Relaxed surfaces of Na2Si2O5 (Pbcn)

Miller indices refer to the conventional cell with roughly a = 15.4 Å, b = 6.4 Å, c = 4.9 Å. A slab's termination, or an adsorbate's site, needn't be the most stable one. Unless it was free, the lattice is the bulk crystal's, which may come from another functional.

A (100) slab (8 Na, 20 O and 8 Si atoms), relaxed in r2SCAN:
36
Lattice="4.9024 0 0 0 6.5239 0 0 0 28.3695" pbc="T T F"
Na 1.144 0.961 7.551
Na 3.595 5.563 7.551
O 3.757 1.233 7.713
O 1.306 5.291 7.713
O 1.902 2.823 8.671
O 4.353 3.701 8.671
Si 3.468 2.32 8.818
Si 1.017 4.204 8.818
O 3.674 1.746 10.331
O 1.223 4.778 10.331
Si 3.896 2.329 11.834
Si 1.445 4.194 11.834
O 0.567 2.808 11.975
O 3.018 3.716 11.975
O 3.599 1.281 12.982
O 1.148 5.243 12.982
Na 1.279 0.974 13.272
Na 3.73 5.55 13.272
Na 3.73 2.288 15.098
Na 1.279 4.236 15.098
O 1.148 1.981 15.388
O 3.599 4.543 15.388
O 3.018 0.454 16.394
O 0.567 6.07 16.394
Si 1.445 0.933 16.536
Si 3.896 5.591 16.536
O 1.223 1.516 18.038
O 3.674 5.008 18.038
Si 1.017 0.942 19.552
Si 3.468 5.582 19.552
O 4.353 0.439 19.698
O 1.902 6.085 19.698
O 1.306 2.029 20.657
O 3.757 4.495 20.657
Na 3.595 2.301 20.819
Na 1.144 4.223 20.819
